Relaxed crystal structures

PbHf3O8 (P-42m), relaxed in r2SCAN:
{"group": "P-42m", "cell": {"a": 5.111, "c": 5.295}, "sites": [["Pb", "1a", 0, 0, 0], ["Hf", "1d", 0.5, 0.5, 0], ["Hf", "2f", 0.5, 0, 0.5], ["O", "4n", 0.2497, 0.2497, 0.1985], ["O", "4n", 0.2651, 0.2651, 0.6875]]}

InHf2TaO8 (I-42m), relaxed in r2SCAN:
{"group": "I-42m", "cell": {"a": 5.061, "c": 10.585}, "sites": [["Ta", "2a", 0, 0, 0], ["In", "2b", 0, 0, 0.5], ["Hf", "4d", 0, 0.5, 0.25], ["O", "8i", 0.2266, 0.2266, 0.3422], ["O", "8i", 0.225, 0.225, 0.0944]]}
